Relaxed surfaces of Y2Ni12P7 (P-6)

Miller indices refer to the conventional cell with roughly a = 9.0 Å, c = 3.7 Å. A slab's termination, or an adsorbate's site, needn't be the most stable one. Unless it was free, the lattice is the bulk crystal's, which may come from another functional.

A (12-31) slab (48 Ni, 28 P and 8 Y atoms), relaxed in RPBE with the first 42 atoms held:
84
Lattice="9.8503 0 0 -1.4012 11.6927 0 0 0 23.8115" pbc="T T F"
P 2.804 5.163 6.39
P 7.021 8.455 6.67
Ni 7.99 10.442 6.691
P 3.587 10.412 6.751
Ni 6.085 0.689 6.94
Y 4.266 7.617 6.897
Ni 2.946 2.989 7.146
Ni 0.603 1.128 7.209
Ni 0.864 4.293 7.228
Ni 4.869 4.689 7.236
Ni 7.141 6.252 7.279
Ni 1.436 6.751 7.341
P 8.28 0.528 7.434
Y 7.779 3.373 7.375
Ni 1.684 9.31 7.353
Ni 5.69 10.16 7.647
P 0.061 10.71 7.605
Ni 3.58 0.234 7.702
P 5.002 2.456 7.651
P -0.607 5.814 7.78
Ni -0.803 8.356 7.8
P 1.336 2.651 8.73
P 5.574 5.95 8.936
Ni 6.649 8.031 8.878
Ni 3.407 9.983 9.048
P 2.252 7.934 9.093
Ni 9.174 1.601 9.346
Y 2.819 5.088 9.307
Ni 7.861 10.446 9.27
Ni 1.539 0.411 9.387
Ni 3.521 2.132 9.485
Ni 5.727 3.679 9.529
Ni -0.084 4.22 9.583
Y 6.335 0.766 9.696
Ni 0.269 6.821 9.657
Ni 0.718 9.476 9.848
P 5.481 9.63 9.918
Ni 7.622 5.762 9.97
Ni 4.316 7.639 10.019
P 8.449 8.137 10.084
P 2.203 11.596 10.082
P 7.814 3.185 10.252
P 9.803 0.101 11.052
Ni 5.237 5.536 11.151
P 4.165 3.431 11.276
P 0.851 5.394 11.419
Ni 1.994 7.435 11.415
Y 1.432 2.54 11.626
Ni 6.438 8.006 11.572
Ni 6.388 10.772 11.649
Ni 8.606 9.566 11.72
Ni 4.286 1.191 11.814
Ni 0.698 11.296 11.799
Ni 8.402 1.664 11.898
Ni 8.763 4.278 11.914
Y 3.501 9.921 11.995
Ni 6.247 3.248 12.141
Ni -0.701 6.885 12.086
P 7.054 5.664 12.35
P 4.064 7.071 12.281
Ni 2.878 5.074 12.354
P 0.805 9.055 12.486
P 6.437 0.675 12.619
P 7.023 9.251 13.481
Ni 3.975 2.993 13.631
P 2.762 0.875 13.681
Ni 0.582 4.872 13.745
P 9.295 2.817 13.801
Ni 5.092 5.467 13.765
Ni 4.933 8.301 13.889
Ni 7.188 7.073 13.978
Y -1.384 11.666 13.967
Ni -0.678 8.651 14.053
Ni 1.529 10.359 14.144
Ni 5.545 10.747 14.113
Ni 4.854 0.379 14.21
Ni 7.29 1.931 14.226
Ni 7.785 4.536 14.235
Ni 1.583 2.611 14.379
Y 2.153 7.358 14.45
P 5.858 3.525 14.632
P 2.681 4.578 14.611
P -0.635 6.504 14.628
P 3.599 9.856 14.917

A (12-31) slab with H added as an adsorbate (1 H, 48 Ni, 28 P and 8 Y atoms), relaxed in RPBE with the first 42 atoms held:
85
Lattice="9.8503 0 0 -1.4012 11.6927 0 0 0 23.8115" pbc="T T F"
P 3.589 9.835 6.381
P 5.839 3.459 6.637
P 2.684 4.576 6.715
P -0.623 6.523 6.669
Ni 1.569 2.607 6.928
Y 2.146 7.358 6.887
Ni 7.766 4.502 6.997
Ni 4.847 0.356 7.066
Ni 7.28 1.855 7.06
Ni 1.519 10.332 7.187
Ni 5.538 10.735 7.189
Ni 7.189 7.054 7.303
Ni -0.67 8.68 7.258
Y -1.396 11.655 7.339
Ni 4.93 8.278 7.415
P 9.274 2.804 7.483
Ni 5.078 5.428 7.501
P 2.754 0.862 7.613
Ni 0.582 4.877 7.565
Ni 3.953 2.965 7.672
P 7.014 9.231 7.827
P 6.404 0.642 8.73
P 7.039 5.593 8.898
P 0.793 9.053 8.9
Ni 6.212 3.218 9.012
Ni 2.906 5.095 8.963
Ni -0.691 6.932 9.134
P 4.071 7.086 9.064
Ni 8.71 4.277 9.325
Y 3.524 9.915 9.286
Ni 8.357 1.676 9.399
Ni 4.317 1.135 9.453
Ni 0.71 11.281 9.497
Ni 8.579 9.56 9.595
Ni 6.363 10.75 9.636
Y 1.41 2.544 9.675
Ni 6.452 7.902 9.712
P 0.842 5.39 9.889
Ni 1.997 7.439 9.934
P 4.164 3.406 10.046
Ni 5.239 5.487 10.104
P 9.777 0.107 10.252
P 7.808 3.189 11.065
P 8.449 8.123 11.211
P 2.205 11.568 11.216
Ni 7.608 5.797 11.295
Ni 4.293 7.641 11.299
Ni 0.718 9.397 11.374
P 5.488 9.639 11.38
Y 6.335 0.777 11.613
Ni -0.115 4.224 11.727
Ni 0.257 6.773 11.655
Ni 3.522 2.109 11.793
Ni 5.727 3.657 11.788
Ni 1.522 0.285 11.883
Ni 9.138 1.591 11.926
Ni 7.713 10.396 11.907
Y 2.852 5.069 11.984
P 2.257 7.94 12.237
Ni 3.461 9.965 12.227
P 5.572 5.959 12.373
Ni 6.606 8.034 12.381
P 1.312 2.61 12.665
P -0.604 5.824 13.535
Ni -0.814 8.342 13.489
Ni 3.581 0.214 13.576
P 4.998 2.457 13.637
Ni 5.677 10.173 13.665
P 0.087 10.701 13.736
P 8.25 0.532 13.862
Y 7.776 3.387 13.94
Ni 1.701 9.308 13.938
Ni 1.45 6.751 13.963
Ni 0.567 1.061 14.059
Ni 2.971 3.021 14.145
Ni 0.874 4.312 14.078
Ni 7.115 6.266 14.089
Ni 4.949 4.703 14.155
Ni 6.068 0.696 14.367
Y 4.273 7.626 14.416
P 3.585 10.412 14.547
Ni 7.984 10.44 14.541
P 7.003 8.485 14.596
P 2.819 5.173 14.9
H 6.411 5.052 14.983

A (12-31) slab with H added as an adsorbate (1 H, 48 Ni, 28 P and 8 Y atoms), relaxed in RPBE with the first 42 atoms held:
85
Lattice="9.8503 0 0 -1.4012 11.6927 0 0 0 23.8115" pbc="T T F"
P 2.804 5.163 6.39
P 7.021 8.455 6.67
Ni 7.99 10.442 6.691
P 3.587 10.412 6.751
Ni 6.085 0.689 6.94
Y 4.266 7.617 6.897
Ni 2.946 2.989 7.146
Ni 0.603 1.128 7.209
Ni 0.864 4.293 7.228
Ni 4.869 4.689 7.236
Ni 7.141 6.252 7.279
Ni 1.436 6.751 7.341
P 8.28 0.528 7.434
Y 7.779 3.373 7.375
Ni 1.684 9.31 7.353
Ni 5.69 10.16 7.647
P 0.061 10.71 7.605
Ni 3.58 0.234 7.702
P 5.002 2.456 7.651
P -0.607 5.814 7.78
Ni -0.803 8.356 7.8
P 1.336 2.651 8.73
P 5.574 5.95 8.936
Ni 6.649 8.031 8.878
Ni 3.407 9.983 9.048
P 2.252 7.934 9.093
Ni 9.174 1.601 9.346
Y 2.819 5.088 9.307
Ni 7.861 10.446 9.27
Ni 1.539 0.411 9.387
Ni 3.521 2.132 9.485
Ni 5.727 3.679 9.529
Ni -0.084 4.22 9.583
Y 6.335 0.766 9.696
Ni 0.269 6.821 9.657
Ni 0.718 9.476 9.848
P 5.481 9.63 9.918
Ni 7.622 5.762 9.97
Ni 4.316 7.639 10.019
P 8.449 8.137 10.084
P 2.203 11.596 10.082
P 7.814 3.185 10.252
P 9.801 0.095 11.053
Ni 5.241 5.538 11.141
P 4.172 3.424 11.273
P 0.867 5.387 11.419
Ni 2.013 7.417 11.406
Y 1.434 2.532 11.624
Ni 6.427 8.01 11.567
Ni 6.389 10.77 11.649
Ni 8.601 9.551 11.734
Ni 4.283 1.187 11.811
Ni 0.695 11.28 11.801
Ni 8.402 1.666 11.895
Ni 8.764 4.304 11.905
Y 3.486 9.922 12.002
Ni 6.251 3.259 12.145
Ni -0.573 6.944 12.169
P 7.061 5.675 12.337
P 4.072 7.067 12.281
Ni 2.901 5.058 12.351
P 0.811 9.032 12.442
P 6.432 0.674 12.626
P 7.019 9.264 13.479
Ni 3.984 2.983 13.633
P 2.761 0.859 13.663
Ni 0.588 4.861 13.739
Ni 5.126 5.472 13.746
P 9.3 2.817 13.797
Ni 7.234 7.102 13.94
Ni 4.933 8.304 13.884
Y -1.378 11.662 13.983
Ni 5.535 10.748 14.111
Ni 4.83 0.351 14.203
Ni 7.296 1.943 14.221
Ni 7.796 4.546 14.23
Ni -0.65 8.712 14.161
Ni 1.457 10.314 14.22
Ni 1.591 2.602 14.37
Y 2.153 7.335 14.443
P 5.865 3.536 14.627
P 2.685 4.567 14.608
P -0.62 6.497 14.627
P 3.587 9.846 14.903
H -0.01 9.991 15.034

A (12-31) slab with H added as an adsorbate (1 H, 48 Ni, 28 P and 8 Y atoms), relaxed in RPBE with the first 42 atoms held:
85
Lattice="9.8503 0 0 -1.4012 11.6927 0 0 0 23.8115" pbc="T T F"
P 2.804 5.163 6.39
P 7.021 8.455 6.67
Ni 7.99 10.442 6.691
P 3.587 10.412 6.751
Ni 6.085 0.689 6.94
Y 4.266 7.617 6.897
Ni 2.946 2.989 7.146
Ni 0.603 1.128 7.209
Ni 0.864 4.293 7.228
Ni 4.869 4.689 7.236
Ni 7.141 6.252 7.279
Ni 1.436 6.751 7.341
P 8.28 0.528 7.434
Y 7.779 3.373 7.375
Ni 1.684 9.31 7.353
Ni 5.69 10.16 7.647
P 0.061 10.71 7.605
Ni 3.58 0.234 7.702
P 5.002 2.456 7.651
P -0.607 5.814 7.78
Ni -0.803 8.356 7.8
P 1.336 2.651 8.73
P 5.574 5.95 8.936
Ni 6.649 8.031 8.878
Ni 3.407 9.983 9.048
P 2.252 7.934 9.093
Ni 9.174 1.601 9.346
Y 2.819 5.088 9.307
Ni 7.861 10.446 9.27
Ni 1.539 0.411 9.387
Ni 3.521 2.132 9.485
Ni 5.727 3.679 9.529
Ni -0.084 4.22 9.583
Y 6.335 0.766 9.696
Ni 0.269 6.821 9.657
Ni 0.718 9.476 9.848
P 5.481 9.63 9.918
Ni 7.622 5.762 9.97
Ni 4.316 7.639 10.019
P 8.449 8.137 10.084
P 2.203 11.596 10.082
P 7.814 3.185 10.252
P 9.805 0.097 11.053
Ni 5.242 5.544 11.193
P 4.172 3.434 11.278
P 0.845 5.398 11.418
Ni 1.972 7.444 11.414
Y 1.441 2.537 11.624
Ni 6.446 7.985 11.577
Ni 6.387 10.766 11.642
Ni 8.599 9.561 11.72
Ni 4.287 1.194 11.816
Ni 0.699 11.294 11.802
Ni 8.403 1.661 11.896
Ni 8.778 4.263 11.91
Y 3.501 9.918 11.999
Ni 6.262 3.279 12.148
Ni -0.746 6.863 12.088
Ni 2.865 5.085 12.339
P 4.036 7.09 12.267
P 7.078 5.658 12.352
P 0.795 9.06 12.503
P 6.441 0.667 12.616
P 7.004 9.222 13.477
Ni 4 3.01 13.624
P 2.774 0.873 13.674
Ni 0.595 4.857 13.736
P 9.314 2.79 13.797
Ni 4.936 5.519 13.907
Ni 4.917 8.256 13.965
Ni -0.719 8.614 14.035
Y -1.385 11.646 13.957
Ni 7.13 7.019 14.073
Ni 1.542 10.36 14.143
Ni 5.539 10.727 14.097
Ni 4.864 0.386 14.215
Ni 7.29 1.931 14.219
Ni 7.835 4.512 14.232
Ni 1.602 2.603 14.375
Y 2.133 7.349 14.45
P 5.883 3.549 14.611
P 2.687 4.576 14.61
P -0.641 6.477 14.625
H 5.525 6.853 14.779
P 3.595 9.863 14.924

A (12-31) slab with H added as an adsorbate (1 H, 48 Ni, 28 P and 8 Y atoms), relaxed in RPBE with the first 42 atoms held:
85
Lattice="9.8503 0 0 -1.4012 11.6927 0 0 0 23.8115" pbc="T T F"
P 2.804 5.163 6.39
P 7.021 8.455 6.67
Ni 7.99 10.442 6.691
P 3.587 10.412 6.751
Ni 6.085 0.689 6.94
Y 4.266 7.617 6.897
Ni 2.946 2.989 7.146
Ni 0.603 1.128 7.209
Ni 0.864 4.293 7.228
Ni 4.869 4.689 7.236
Ni 7.141 6.252 7.279
Ni 1.436 6.751 7.341
P 8.28 0.528 7.434
Y 7.779 3.373 7.375
Ni 1.684 9.31 7.353
Ni 5.69 10.16 7.647
P 0.061 10.71 7.605
Ni 3.58 0.234 7.702
P 5.002 2.456 7.651
P -0.607 5.814 7.78
Ni -0.803 8.356 7.8
P 1.336 2.651 8.73
P 5.574 5.95 8.936
Ni 6.649 8.031 8.878
Ni 3.407 9.983 9.048
P 2.252 7.934 9.093
Ni 9.174 1.601 9.346
Y 2.819 5.088 9.307
Ni 7.861 10.446 9.27
Ni 1.539 0.411 9.387
Ni 3.521 2.132 9.485
Ni 5.727 3.679 9.529
Ni -0.084 4.22 9.583
Y 6.335 0.766 9.696
Ni 0.269 6.821 9.657
Ni 0.718 9.476 9.848
P 5.481 9.63 9.918
Ni 7.622 5.762 9.97
Ni 4.316 7.639 10.019
P 8.449 8.137 10.084
P 2.203 11.596 10.082
P 7.814 3.185 10.252
P 9.807 0.103 11.055
Ni 5.238 5.527 11.151
P 4.172 3.426 11.291
P 0.857 5.392 11.422
Ni 2.005 7.427 11.412
Y 1.448 2.538 11.634
Ni 6.445 8.003 11.569
Ni 8.613 9.568 11.718
Ni 6.392 10.776 11.653
Ni 4.282 1.192 11.825
Ni 0.702 11.297 11.806
Ni 8.41 1.664 11.924
Ni 8.767 4.276 11.92
Ni 6.282 3.191 11.996
Y 3.505 9.919 11.997
Ni -0.702 6.882 12.085
P 4.075 7.059 12.288
Ni 2.886 5.061 12.351
P 7.05 5.64 12.358
P 0.811 9.045 12.482
P 6.431 0.68 12.629
P 7.029 9.245 13.477
P 2.775 0.877 13.693
Ni 4.082 2.982 13.711
Ni 0.594 4.86 13.748
P 9.269 2.834 13.81
Ni 5.097 5.437 13.76
Ni 4.936 8.295 13.892
Ni 7.192 7.071 13.973
Y 8.449 11.679 13.959
Ni -0.672 8.648 14.051
Ni 1.528 10.353 14.141
Ni 5.541 10.732 14.098
Ni 4.856 0.357 14.223
Ni 7.171 2.077 14.176
Ni 7.787 4.555 14.267
Ni 1.584 2.608 14.375
Y 2.155 7.341 14.444
P 2.718 4.559 14.599
P -0.626 6.498 14.62
P 3.599 9.842 14.921
P 5.832 3.663 14.965
H 5.562 3.723 16.372

A (12-31) slab with S added as an adsorbate (48 Ni, 28 P, 1 S and 8 Y atoms), relaxed in RPBE with the first 42 atoms held:
85
Lattice="9.8503 0 0 -1.4012 11.6927 0 0 0 23.8115" pbc="T T F"
P 3.589 9.835 6.381
P 5.839 3.459 6.637
P 2.684 4.576 6.715
P -0.623 6.523 6.669
Ni 1.569 2.607 6.928
Y 2.146 7.358 6.887
Ni 7.766 4.502 6.997
Ni 4.847 0.356 7.066
Ni 7.28 1.855 7.06
Ni 1.519 10.332 7.187
Ni 5.538 10.735 7.189
Ni 7.189 7.054 7.303
Ni -0.67 8.68 7.258
Y -1.396 11.655 7.339
Ni 4.93 8.278 7.415
P 9.274 2.804 7.483
Ni 5.078 5.428 7.501
P 2.754 0.862 7.613
Ni 0.582 4.877 7.565
Ni 3.953 2.965 7.672
P 7.014 9.231 7.827
P 6.404 0.642 8.73
P 7.039 5.593 8.898
P 0.793 9.053 8.9
Ni 6.212 3.218 9.012
Ni 2.906 5.095 8.963
Ni -0.691 6.932 9.134
P 4.071 7.086 9.064
Ni 8.71 4.277 9.325
Y 3.524 9.915 9.286
Ni 8.357 1.676 9.399
Ni 4.317 1.135 9.453
Ni 0.71 11.281 9.497
Ni 8.579 9.56 9.595
Ni 6.363 10.75 9.636
Y 1.41 2.544 9.675
Ni 6.452 7.902 9.712
P 0.842 5.39 9.889
Ni 1.997 7.439 9.934
P 4.164 3.406 10.046
Ni 5.239 5.487 10.104
P 9.777 0.107 10.252
P 7.795 3.195 11.082
P 8.442 8.13 11.206
P 2.203 11.562 11.216
Ni 4.293 7.636 11.308
Ni 7.618 5.78 11.377
Ni 0.738 9.404 11.355
P 5.49 9.637 11.382
Y 6.332 0.782 11.614
Ni 0.263 6.791 11.63
Ni -0.123 4.217 11.707
Ni 3.507 2.103 11.781
Ni 5.72 3.66 11.806
Ni 1.518 0.279 11.885
Ni 9.129 1.592 11.923
Ni 7.699 10.39 11.899
Y 2.854 5.067 11.988
P 2.261 7.94 12.244
Ni 3.465 9.963 12.23
P 5.563 5.938 12.4
Ni 6.6 8.013 12.383
P 1.295 2.612 12.634
Ni -0.79 8.415 13.446
P -0.612 5.834 13.462
Ni 3.585 0.212 13.575
P 4.944 2.436 13.617
Ni 5.677 10.183 13.664
P 0.1 10.725 13.758
P 8.243 0.55 13.857
Ni 1.71 9.313 13.939
Ni 1.427 6.754 13.955
Ni 0.572 1.086 14.061
Ni 2.914 2.994 14.139
Y 7.726 3.412 14.074
Ni 0.834 4.308 14.057
Ni 7.152 6.335 14.147
Ni 4.899 4.694 14.211
Ni 6.053 0.698 14.367
Y 4.285 7.601 14.456
Ni 7.988 10.483 14.546
P 7.028 8.54 14.565
P 3.589 10.403 14.557
P 2.748 5.153 14.903
S 6.486 5.014 15.793

A (12-31) slab with S added as an adsorbate (48 Ni, 28 P, 1 S and 8 Y atoms), relaxed in RPBE with the first 42 atoms held:
85
Lattice="9.8503 0 0 -1.4012 11.6927 0 0 0 23.8115" pbc="T T F"
P 2.804 5.163 6.39
P 7.021 8.455 6.67
Ni 7.99 10.442 6.691
P 3.587 10.412 6.751
Ni 6.085 0.689 6.94
Y 4.266 7.617 6.897
Ni 2.946 2.989 7.146
Ni 0.603 1.128 7.209
Ni 0.864 4.293 7.228
Ni 4.869 4.689 7.236
Ni 7.141 6.252 7.279
Ni 1.436 6.751 7.341
P 8.28 0.528 7.434
Y 7.779 3.373 7.375
Ni 1.684 9.31 7.353
Ni 5.69 10.16 7.647
P 0.061 10.71 7.605
Ni 3.58 0.234 7.702
P 5.002 2.456 7.651
P -0.607 5.814 7.78
Ni -0.803 8.356 7.8
P 1.336 2.651 8.73
P 5.574 5.95 8.936
Ni 6.649 8.031 8.878
Ni 3.407 9.983 9.048
P 2.252 7.934 9.093
Ni 9.174 1.601 9.346
Y 2.819 5.088 9.307
Ni 7.861 10.446 9.27
Ni 1.539 0.411 9.387
Ni 3.521 2.132 9.485
Ni 5.727 3.679 9.529
Ni -0.084 4.22 9.583
Y 6.335 0.766 9.696
Ni 0.269 6.821 9.657
Ni 0.718 9.476 9.848
P 5.481 9.63 9.918
Ni 7.622 5.762 9.97
Ni 4.316 7.639 10.019
P 8.449 8.137 10.084
P 2.203 11.596 10.082
P 7.814 3.185 10.252
P 9.818 0.088 11.065
Ni 5.224 5.533 11.143
P 4.172 3.424 11.267
P 0.866 5.391 11.416
Ni 2.01 7.427 11.415
Ni 6.432 7.994 11.544
Y 1.439 2.526 11.62
Ni 6.41 10.765 11.631
Ni 4.298 1.188 11.799
Ni 8.614 9.542 11.752
Ni 0.702 11.277 11.822
Ni 8.416 1.66 11.892
Ni 8.776 4.299 11.907
Y 3.488 9.925 12.004
Ni 6.263 3.267 12.134
Ni -0.552 6.948 12.214
Ni 2.888 5.054 12.339
P 7.045 5.63 12.323
P 4.06 7.067 12.288
P 0.822 9.05 12.482
P 6.456 0.67 12.599
P 7.009 9.226 13.431
P 2.819 0.871 13.635
Ni 4.002 2.983 13.615
Ni 0.617 4.845 13.737
P 9.323 2.801 13.792
Ni 5.041 5.471 13.773
Ni 7.182 7.045 13.916
Ni 4.936 8.291 13.889
Ni 5.561 10.74 14.082
Y -1.334 11.629 14.125
Ni 4.901 0.407 14.2
Ni 7.31 1.939 14.205
Ni 7.824 4.522 14.232
Ni -0.685 8.652 14.191
Ni 1.516 10.338 14.292
Ni 1.622 2.599 14.36
Y 2.134 7.358 14.473
P 5.879 3.535 14.617
P 2.721 4.578 14.603
P -0.649 6.439 14.605
P 3.645 9.871 14.904
S -0.089 10.024 15.839

A (12-31) slab with S added as an adsorbate (48 Ni, 28 P, 1 S and 8 Y atoms), relaxed in RPBE with the first 42 atoms held:
85
Lattice="9.8503 0 0 -1.4012 11.6927 0 0 0 23.8115" pbc="T T F"
P 2.804 5.163 6.39
P 7.021 8.455 6.67
Ni 7.99 10.442 6.691
P 3.587 10.412 6.751
Ni 6.085 0.689 6.94
Y 4.266 7.617 6.897
Ni 2.946 2.989 7.146
Ni 0.603 1.128 7.209
Ni 0.864 4.293 7.228
Ni 4.869 4.689 7.236
Ni 7.141 6.252 7.279
Ni 1.436 6.751 7.341
P 8.28 0.528 7.434
Y 7.779 3.373 7.375
Ni 1.684 9.31 7.353
Ni 5.69 10.16 7.647
P 0.061 10.71 7.605
Ni 3.58 0.234 7.702
P 5.002 2.456 7.651
P -0.607 5.814 7.78
Ni -0.803 8.356 7.8
P 1.336 2.651 8.73
P 5.574 5.95 8.936
Ni 6.649 8.031 8.878
Ni 3.407 9.983 9.048
P 2.252 7.934 9.093
Ni 9.174 1.601 9.346
Y 2.819 5.088 9.307
Ni 7.861 10.446 9.27
Ni 1.539 0.411 9.387
Ni 3.521 2.132 9.485
Ni 5.727 3.679 9.529
Ni -0.084 4.22 9.583
Y 6.335 0.766 9.696
Ni 0.269 6.821 9.657
Ni 0.718 9.476 9.848
P 5.481 9.63 9.918
Ni 7.622 5.762 9.97
Ni 4.316 7.639 10.019
P 8.449 8.137 10.084
P 2.203 11.596 10.082
P 7.814 3.185 10.252
P 9.795 0.106 11.06
Ni 5.238 5.523 11.15
P 4.178 3.429 11.277
P 0.856 5.398 11.415
Ni 1.996 7.439 11.403
Y 1.431 2.54 11.621
Ni 6.432 8.012 11.563
Ni 8.601 9.578 11.716
Ni 6.378 10.776 11.694
Ni 4.285 1.189 11.811
Ni 0.698 11.301 11.794
Ni 8.401 1.664 11.915
Ni 8.763 4.286 11.905
Y 3.523 9.938 12.006
Ni -0.71 6.889 12.065
Ni 6.249 3.17 12.206
Ni 2.884 5.082 12.35
P 7.058 5.685 12.335
P 4.062 7.074 12.268
P 0.813 9.061 12.467
P 6.426 0.68 12.623
P 7.007 9.263 13.469
Ni 3.962 2.997 13.622
P 2.765 0.883 13.676
P 9.287 2.866 13.748
Ni 0.581 4.891 13.741
Ni 5.109 5.461 13.749
Ni 4.937 8.315 13.853
Ni 7.187 7.094 13.965
Ni -0.673 8.646 14.019
Ni 1.539 10.363 14.121
Y -1.376 11.668 14.101
Ni 4.852 0.371 14.198
Ni 7.774 4.563 14.21
Ni 5.603 10.763 14.319
Ni 7.333 1.888 14.368
Ni 1.57 2.628 14.364
Y 2.152 7.366 14.443
P 5.86 3.513 14.607
P 2.683 4.586 14.602
P -0.642 6.524 14.624
P 3.585 9.821 14.901
S 8.005 0.353 15.878
